Relaxed structures: Im-3m Li(110) on P63/mcm Zr5Si3(10-10)

16 cells of Li(110) on 3 of Zr5Si3(10-10), with [1-10] along [1-213]; the film is strained by −0.5% and −2.1% in the plane and +0.9% along its normal. The learned potential PET-MAD placed the film on the substrate, for up to three pairs of terminations. DFT then relaxed up to 6 Å on each side of the interface, with the rest of the substrate held and the rest of the film rigid, and the same atoms of each slab alone.

The interface (Li80Si36Zr60), relaxed in r2SCAN+rVV10:
176
Lattice="5.5519 7.9853 0 -11.1038 7.9853 0 0 0 38.4" pbc="T T F"
Si 1.388 2.424 7.187
Si -6.94 5.566 7.192
Si -1.388 5.566 7.192
Si -4.164 10.409 7.187
Si 1.388 10.409 7.187
Si -6.94 13.552 7.192
Zr -11.1 7.989 7.545
Zr -8.335 7.99 7.548
Zr -5.548 7.989 7.545
Zr -2.783 7.99 7.548
Zr 0.004 7.989 7.545
Zr 2.769 7.99 7.548
Zr -1.388 2.988 8.03
Zr -4.17 5.007 8.024
Zr 1.382 5.007 8.024
Zr -6.94 10.973 8.03
Zr -1.388 10.973 8.03
Zr -4.17 12.992 8.024
Si -9.717 7.067 9.803
Si -4.166 7.067 9.803
Si 1.386 7.067 9.803
Si -6.94 8.903 9.803
Si -1.388 8.903 9.803
Si 4.164 8.903 9.803
Zr -6.942 6.011 9.864
Zr -1.39 6.011 9.864
Zr 4.162 6.011 9.864
Zr -9.717 9.961 9.862
Zr -4.165 9.961 9.862
Zr 1.387 9.961 9.862
Zr -1.392 2.982 11.578
Zr -4.165 5.004 11.578
Zr 1.386 5.004 11.578
Zr -6.944 10.967 11.578
Zr -1.392 10.967 11.578
Zr -4.165 12.989 11.578
Zr 0 0 12.127
Zr -8.328 7.985 12.127
Zr -5.552 7.985 12.127
Zr -2.776 7.985 12.127
Zr 0 7.985 12.127
Zr 2.776 7.985 12.127
Si 1.388 2.439 12.513
Si -6.94 5.546 12.513
Si -1.388 5.546 12.513
Si -4.164 10.424 12.513
Si 1.388 10.424 12.513
Si -6.94 13.531 12.513
Si -1.388 1.553 14.047
Si -4.164 6.432 14.047
Si 1.388 6.432 14.047
Si -6.94 9.539 14.047
Si -1.388 9.539 14.047
Si -4.164 14.417 14.047
Zr -5.552 3.993 14.432
Zr -2.776 3.993 14.432
Zr 0 3.993 14.432
Zr 2.776 3.993 14.432
Zr -5.552 11.978 14.432
Zr -2.776 11.978 14.432
Zr -6.942 6.977 14.992
Zr -1.392 6.981 14.992
Zr 4.163 6.98 14.985
Zr -9.712 8.995 14.986
Zr -4.164 8.992 14.979
Zr 1.393 8.99 14.99
Zr -1.394 2.03 16.745
Si -4.181 3.089 16.739
Si 1.389 3.105 16.735
Si -1.373 4.898 16.741
Zr -4.162 5.957 16.747
Zr 1.387 5.96 16.726
Zr -6.947 10.006 16.719
Zr -1.382 10.012 16.725
Si -4.151 11.081 16.723
Si -6.952 12.872 16.724
Si -1.387 12.864 16.736
Zr -4.156 13.946 16.718
Zr -6.958 6.936 18.49
Zr -1.387 6.966 18.52
Zr 4.178 6.958 18.489
Zr -9.7 9.028 18.482
Zr -4.177 9.006 18.485
Zr 1.395 8.999 18.512
Zr -5.552 11.976 18.95
Zr -2.775 3.99 18.978
Zr 0.012 4.021 19.012
Zr -8.302 11.923 19.002
Zr -0.011 11.944 19.014
Zr -2.801 12.026 19
Si 1.475 6.404 19.391
Si -6.861 9.507 19.385
Si -1.474 9.562 19.389
Si -4.239 14.445 19.387
Si -1.388 1.557 19.461
Si -4.16 6.421 19.463
Li 0.104 0.181 21.156
Li -5.653 7.79 21.16
Li 2.815 7.789 21.176
Li -2.812 8.169 21.175
Li -8.266 6.298 21.444
Li 0.033 9.492 21.441
Li -8.381 9.635 21.443
Li -2.858 2.498 21.524
Li -2.686 5.479 21.525
Li -0.02 6.416 21.451
Li -5.53 10.472 21.505
Li -5.558 13.472 21.508
Li -0.094 2.912 21.648
Li 2.535 5.021 21.668
Li -5.442 5.055 21.654
Li -2.506 10.931 21.662
Li -4.146 3.5 23.925
Li -1.381 4.47 23.922
Li -1.396 7.543 23.941
Li 1.422 8.413 23.944
Li -6.946 11.51 23.913
Li -4.132 12.429 23.911
Li -1.354 1.413 24.011
Li 4.119 6.526 23.958
Li -4.173 6.557 24.014
Li -9.73 7.528 23.954
Li -6.9 8.43 23.959
Li -4.093 9.43 23.956
Li 1.446 2.51 24.059
Li -6.975 5.466 24.062
Li 1.304 5.499 24.178
Li -1.277 10.459 24.173
Li 0.012 0.491 26.502
Li -2.764 2.487 26.502
Li 0.012 3.486 26.502
Li -5.54 4.484 26.502
Li 2.788 4.484 26.502
Li -2.764 5.482 26.502
Li -8.316 6.48 26.502
Li 0.012 6.48 26.502
Li -5.54 7.478 26.502
Li 2.788 7.478 26.502
Li -2.764 8.476 26.502
Li -8.316 9.475 26.502
Li 0.012 9.475 26.502
Li -5.54 10.473 26.502
Li -2.764 11.471 26.502
Li -5.54 13.467 26.502
Li -1.378 1.489 28.933
Li 1.398 2.487 28.933
Li -4.154 3.486 28.933
Li -1.378 4.484 28.933
Li -6.929 5.482 28.933
Li 1.398 5.482 28.933
Li -4.154 6.48 28.933
Li 4.174 6.48 28.933
Li -9.706 7.478 28.933
Li -1.378 7.478 28.933
Li -6.929 8.476 28.933
Li 1.398 8.476 28.933
Li -4.154 9.474 28.933
Li -1.378 10.473 28.933
Li -6.929 11.471 28.933
Li -4.154 12.469 28.933
Li 0.009 0.499 31.31
Li -2.767 2.496 31.31
Li 0.009 3.494 31.31
Li -5.543 4.492 31.31
Li 2.785 4.492 31.31
Li -2.767 5.49 31.31
Li -8.319 6.488 31.31
Li 0.009 6.488 31.31
Li -5.543 7.486 31.31
Li 2.785 7.486 31.31
Li -2.767 8.485 31.31
Li -8.319 9.483 31.31
Li 0.009 9.483 31.31
Li -5.543 10.481 31.31
Li -2.767 11.479 31.31
Li -5.543 13.475 31.31

The strained slab of Im-3m Li(110) alone (Li80), relaxed in r2SCAN+rVV10:
80
Lattice="5.5519 7.9853 0 -11.1038 7.9853 0 0 0 23.04" pbc="T T F"
Li 0.02 0.493 6.715
Li -2.756 2.49 6.715
Li 0.02 3.488 6.715
Li -5.532 4.486 6.715
Li 2.796 4.486 6.715
Li -2.756 5.484 6.715
Li -8.307 6.482 6.715
Li 0.02 6.482 6.715
Li -5.532 7.48 6.715
Li 2.796 7.48 6.715
Li -2.756 8.478 6.715
Li -8.307 9.477 6.715
Li 0.02 9.477 6.715
Li -5.532 10.475 6.715
Li -2.756 11.473 6.715
Li -5.532 13.469 6.715
Li -1.364 1.485 9.09
Li 1.412 2.483 9.09
Li -4.14 3.481 9.09
Li -1.364 4.479 9.09
Li -6.916 5.478 9.09
Li 1.412 5.478 9.09
Li -4.14 6.476 9.09
Li 4.188 6.476 9.09
Li -9.692 7.474 9.09
Li -1.364 7.474 9.09
Li -6.916 8.472 9.09
Li 1.411 8.472 9.09
Li -4.14 9.47 9.09
Li -1.364 10.468 9.09
Li -6.916 11.467 9.09
Li -4.14 12.465 9.09
Li 0.024 0.484 11.517
Li -2.752 2.481 11.517
Li 0.024 3.479 11.517
Li -5.528 4.477 11.517
Li 2.8 4.477 11.517
Li -2.752 5.475 11.517
Li -8.304 6.473 11.517
Li 0.024 6.473 11.517
Li -5.528 7.471 11.517
Li 2.8 7.471 11.517
Li -2.752 8.47 11.517
Li -8.304 9.468 11.517
Li 0.024 9.468 11.517
Li -5.528 10.466 11.517
Li -2.752 11.464 11.517
Li -5.528 13.46 11.517
Li -1.366 1.482 13.948
Li 1.41 2.48 13.948
Li -4.142 3.479 13.948
Li -1.366 4.477 13.948
Li -6.918 5.475 13.948
Li 1.41 5.475 13.948
Li -4.142 6.473 13.948
Li 4.186 6.473 13.948
Li -9.694 7.471 13.948
Li -1.366 7.471 13.948
Li -6.918 8.469 13.948
Li 1.41 8.469 13.948
Li -4.142 9.467 13.948
Li -1.366 10.466 13.948
Li -6.918 11.464 13.948
Li -4.142 12.462 13.948
Li 0.021 0.492 16.325
Li -2.755 2.489 16.325
Li 0.021 3.487 16.325
Li -5.531 4.485 16.325
Li 2.797 4.485 16.325
Li -2.755 5.483 16.325
Li -8.307 6.481 16.325
Li 0.021 6.481 16.325
Li -5.531 7.479 16.325
Li 2.797 7.479 16.325
Li -2.755 8.478 16.325
Li -8.307 9.476 16.325
Li 0.021 9.476 16.325
Li -5.531 10.474 16.325
Li -2.755 11.472 16.325
Li -5.531 13.468 16.325

The interface (Li80Si36Zr60), relaxed in r2SCAN+rVV10:
176
Lattice="5.5519 7.9853 0 -11.1038 7.9853 0 0 0 38.4" pbc="T T F"
Zr -6.945 6.162 7.279
Zr -1.393 6.162 7.279
Zr 4.159 6.162 7.279
Si -9.721 7.08 7.276
Si -4.169 7.08 7.276
Si 1.383 7.08 7.276
Si -6.938 8.893 7.279
Si -1.386 8.893 7.279
Si 4.166 8.893 7.279
Zr -9.718 9.81 7.281
Zr -4.166 9.81 7.281
Zr 1.386 9.81 7.281
Zr -1.388 2.984 8.935
Zr -4.164 5.001 8.935
Zr 1.388 5.001 8.935
Zr -6.94 10.969 8.935
Zr -1.388 10.969 8.935
Zr -4.164 12.986 8.935
Zr -8.328 7.986 9.55
Zr -2.776 7.986 9.55
Zr 2.776 7.986 9.55
Zr 0.001 0 9.552
Zr -5.551 7.985 9.552
Zr 0 7.985 9.552
Si 1.389 2.439 9.874
Si -6.94 5.546 9.874
Si -1.388 5.546 9.874
Si -4.163 10.424 9.874
Si 1.389 10.424 9.874
Si -6.94 13.531 9.874
Si -1.387 1.565 11.431
Si -4.162 6.419 11.43
Si 1.39 6.419 11.43
Si -6.939 9.55 11.431
Si -1.387 9.55 11.431
Si -4.162 14.404 11.43
Zr -5.551 3.993 11.804
Zr -2.776 3.994 11.804
Zr 0.001 3.993 11.804
Zr 2.776 3.994 11.804
Zr -5.551 11.979 11.804
Zr -2.776 11.979 11.804
Zr -6.94 6.972 12.357
Zr -1.388 6.972 12.357
Zr 4.164 6.972 12.357
Zr -9.716 8.999 12.357
Zr -4.164 8.999 12.357
Zr 1.388 8.999 12.357
Zr -1.388 2.027 14.113
Si -4.164 3.107 14.113
Si 1.388 3.107 14.113
Si -1.388 4.878 14.113
Zr -4.164 5.958 14.113
Zr 1.388 5.958 14.113
Zr -6.94 10.012 14.113
Zr -1.388 10.012 14.113
Si -4.164 11.092 14.113
Si -6.94 12.864 14.113
Si -1.388 12.864 14.113
Zr -4.164 13.943 14.113
Zr -6.945 6.949 15.875
Zr -1.386 6.968 15.871
Zr 4.165 6.958 15.876
Zr -9.718 9.014 15.874
Zr -4.169 9.002 15.872
Zr 1.391 9.019 15.873
Zr -2.771 4.005 16.419
Zr 0.005 3.995 16.428
Zr 2.775 3.993 16.412
Zr -5.559 11.975 16.429
Zr -2.784 11.964 16.419
Zr -0.002 11.978 16.43
Si -1.401 1.533 16.766
Si -4.167 6.439 16.787
Si 1.392 6.461 16.773
Si -6.948 9.509 16.774
Si -1.387 9.531 16.787
Si -4.151 14.438 16.763
Si 1.415 2.462 18.395
Si -6.961 5.509 18.369
Si -1.393 5.535 18.395
Si -4.162 10.433 18.399
Si 1.403 10.459 18.366
Si -6.97 13.508 18.397
Zr -5.562 7.95 18.703
Zr -2.779 7.983 18.705
Zr 0.005 8.018 18.702
Zr 5.549 7.985 18.685
Zr -8.336 7.976 18.755
Zr 2.78 7.995 18.751
Zr -1.354 2.929 19.133
Zr 1.395 5.061 19.148
Zr -6.948 10.909 19.149
Zr -4.202 13.043 19.125
Zr -4.154 5.028 19.216
Zr -1.406 10.938 19.217
Li 1.387 2.11 20.947
Li -7.039 5.734 20.889
Li -1.273 6.107 20.87
Li -4.283 9.855 20.882
Li 1.451 10.225 20.88
Li -6.957 13.856 20.955
Li -4.078 6.955 21.618
Li -9.764 7.187 21.611
Li 1.285 7.506 21.601
Li -6.849 8.463 21.603
Li 4.188 8.799 21.61
Li -1.493 8.982 21.613
Li -1.792 3.791 21.948
Li -3.898 12.207 21.95
Li 1.339 4.647 22.049
Li -6.991 11.312 22.05
Li -0.028 11.961 22.515
Li 0.005 2.884 23.985
Li -3.208 4.966 24.02
Li -0.347 6.02 23.961
Li -8.373 6.058 24.017
Li -5.7 6.877 24.045
Li 2.751 6.851 23.968
Li -8.391 9.091 23.959
Li -5.297 9.947 23.968
Li 2.731 9.884 24.012
Li -2.429 10.986 23.984
Li -5.663 13.064 24.015
Li -2.82 7.982 24.066
Li 5.508 7.968 24.128
Li 0.064 9.073 24.055
Li 2.723 3.975 24.352
Li 1.328 1.967 26.496
Li -1.449 3.963 26.496
Li 1.328 4.961 26.496
Li -4.224 5.96 26.496
Li 4.104 5.959 26.496
Li -1.449 6.958 26.496
Li -7 7.956 26.496
Li 1.328 7.956 26.496
Li -4.224 8.954 26.496
Li 4.104 8.954 26.496
Li -1.448 9.952 26.496
Li -7 10.95 26.496
Li 1.327 10.95 26.496
Li -4.224 11.948 26.496
Li -1.448 12.947 26.496
Li -4.224 14.943 26.496
Li -0.062 2.965 28.927
Li 2.714 3.963 28.927
Li -2.838 4.961 28.927
Li -0.062 5.959 28.927
Li -5.614 6.957 28.927
Li 2.714 6.957 28.927
Li -2.838 7.956 28.927
Li 5.49 7.956 28.927
Li -8.39 8.954 28.927
Li -0.062 8.954 28.927
Li -5.614 9.952 28.927
Li 2.714 9.952 28.927
Li -2.838 10.95 28.927
Li -0.062 11.948 28.927
Li -5.614 12.947 28.927
Li -2.838 13.945 28.927
Li 1.324 1.975 31.304
Li -1.452 3.971 31.304
Li 1.324 4.969 31.304
Li -4.228 5.968 31.304
Li 4.1 5.968 31.304
Li -1.452 6.966 31.304
Li -7.004 7.964 31.304
Li 1.324 7.964 31.304
Li -4.228 8.962 31.304
Li 4.1 8.962 31.304
Li -1.452 9.96 31.304
Li -7.004 10.958 31.304
Li 1.324 10.958 31.304
Li -4.228 11.957 31.304
Li -1.452 12.955 31.304
Li -4.228 14.951 31.304

The interface (Li80Si36Zr60), relaxed in r2SCAN+rVV10:
176
Lattice="5.5519 7.9853 0 -11.1038 7.9853 0 0 0 38.4" pbc="T T F"
Zr -1.39 2.934 7.463
Zr -4.166 5.057 7.463
Zr 1.386 5.057 7.463
Zr -6.942 10.919 7.463
Zr -1.39 10.919 7.463
Zr -4.166 13.042 7.463
Zr 0.003 0.003 7.894
Zr -8.33 7.988 7.892
Zr -5.549 7.988 7.894
Zr -2.778 7.988 7.892
Zr 0.003 7.988 7.894
Zr 2.774 7.988 7.892
Si 1.391 2.45 8.173
Si -6.938 5.539 8.169
Si -1.386 5.539 8.169
Si -4.161 10.436 8.173
Si 1.391 10.436 8.173
Si -6.938 13.524 8.169
Si -1.387 1.529 9.819
Si -4.162 6.458 9.818
Si 1.39 6.458 9.818
Si -6.939 9.514 9.819
Si -1.387 9.514 9.819
Si -4.162 14.443 9.818
Zr -5.552 3.994 10.157
Zr -2.776 3.995 10.155
Zr 0 3.994 10.157
Zr 2.776 3.995 10.155
Zr -5.552 11.979 10.157
Zr -2.776 11.98 10.155
Zr -6.942 6.963 10.735
Zr -1.39 6.963 10.735
Zr 4.162 6.963 10.735
Zr -9.717 9.007 10.736
Zr -4.165 9.007 10.736
Zr 1.387 9.007 10.736
Zr -1.388 2.027 12.479
Si -4.164 3.107 12.479
Si 1.388 3.107 12.479
Si -1.388 4.878 12.479
Zr -4.164 5.958 12.479
Zr 1.388 5.958 12.479
Zr -6.94 10.012 12.479
Zr -1.388 10.012 12.479
Si -4.164 11.092 12.479
Si -6.94 12.864 12.479
Si -1.388 12.864 12.479
Zr -4.164 13.943 12.479
Zr -6.94 6.972 14.234
Zr -1.388 6.972 14.234
Zr 4.164 6.972 14.234
Zr -9.716 8.999 14.234
Zr -4.164 8.999 14.234
Zr 1.388 8.999 14.234
Zr -5.548 3.991 14.771
Zr -2.771 3.992 14.781
Zr 0.001 3.99 14.779
Zr 2.772 3.993 14.776
Zr -5.553 11.976 14.771
Zr -2.773 11.976 14.77
Si -1.387 1.555 15.176
Si -4.156 6.43 15.182
Si 1.378 6.436 15.175
Si -6.941 9.539 15.172
Si -1.387 9.531 15.181
Si -4.159 14.413 15.165
Si 1.393 2.431 16.704
Si -6.935 5.54 16.68
Si -1.387 5.553 16.697
Si -4.158 10.419 16.683
Si 1.38 10.418 16.682
Si -6.933 13.536 16.676
Zr -8.327 7.976 17.097
Zr -5.55 7.988 17.102
Zr -2.776 7.98 17.142
Zr 2.777 7.986 17.083
Zr -5.541 15.959 17.099
Zr 0 7.984 17.155
Zr 1.408 4.999 17.631
Zr -6.938 10.997 17.647
Zr -1.401 10.968 17.635
Zr -4.156 12.974 17.643
Zr -1.381 3.004 17.677
Zr -4.172 4.982 17.67
Zr 4.138 6.029 19.281
Zr -6.927 6.091 19.277
Zr -1.342 6.05 19.313
Zr -9.729 9.84 19.326
Zr 1.427 9.906 19.284
Zr -4.181 9.951 19.292
Si -9.685 7.005 19.443
Si -4.202 7.049 19.448
Si 1.458 7.05 19.45
Si -6.958 8.931 19.367
Si 4.176 8.862 19.356
Si -1.432 8.96 19.483
Li 1.012 4.577 20.557
Li -0.714 11.404 20.572
Li -3.533 4.606 20.709
Li -4.792 12.633 20.705
Li -1.281 2.992 20.846
Li -7.233 11.093 20.857
Li -2.809 7.632 21.438
Li -8.274 8.044 21.415
Li 0.039 8.056 21.394
Li -5.587 15.734 21.426
Li -5.567 8.536 21.468
Li 2.881 8.548 21.479
Li -2.427 10.167 21.718
Li -5.301 5.984 21.782
Li 2.407 6.131 21.761
Li -2.689 13.273 21.786
Li -1.065 5.725 22.893
Li 1.194 10.406 23.017
Li -6.699 13.039 23.355
Li -9.866 9.345 23.546
Li -4.255 11.147 23.553
Li -1.505 2.864 23.749
Li 1.461 4.145 23.658
Li -7.014 10.02 23.765
Li -1.184 12.051 23.805
Li -3.72 5.291 23.925
Li -6.894 7.037 23.9
Li -4.153 8.257 23.939
Li -4.181 14.316 23.919
Li 1.325 7.325 24.005
Li 4.128 7.869 23.984
Li -1.327 8.834 23.961
Li 0.036 2.115 26.273
Li -2.74 4.111 26.273
Li 0.036 5.109 26.273
Li -5.516 6.107 26.273
Li 2.812 6.107 26.273
Li -2.74 7.106 26.273
Li -8.292 8.104 26.273
Li 0.036 8.104 26.273
Li -5.516 9.102 26.273
Li 2.812 9.102 26.273
Li -2.74 10.1 26.273
Li -8.292 11.098 26.273
Li 0.036 11.098 26.273
Li -5.516 12.096 26.273
Li -2.74 13.095 26.273
Li -5.516 15.091 26.273
Li -1.354 3.113 28.704
Li 1.422 4.111 28.704
Li -4.13 5.109 28.704
Li -1.354 6.107 28.704
Li -6.906 7.105 28.704
Li 1.422 7.105 28.704
Li -4.13 8.104 28.704
Li 4.198 8.104 28.704
Li -9.682 9.102 28.704
Li -1.354 9.102 28.704
Li -6.906 10.1 28.704
Li 1.422 10.1 28.704
Li -4.13 11.098 28.704
Li -1.354 12.096 28.704
Li -6.906 13.094 28.704
Li -4.13 14.093 28.704
Li 0.033 2.123 31.081
Li -2.744 4.119 31.081
Li 0.033 5.117 31.081
Li -5.519 6.116 31.081
Li 2.808 6.116 31.081
Li -2.744 7.114 31.081
Li -8.295 8.112 31.081
Li 0.033 8.112 31.081
Li -5.519 9.11 31.081
Li 2.808 9.11 31.081
Li -2.744 10.108 31.081
Li -8.295 11.106 31.081
Li 0.033 11.106 31.081
Li -5.519 12.104 31.081
Li -2.744 13.103 31.081
Li -5.519 15.099 31.081
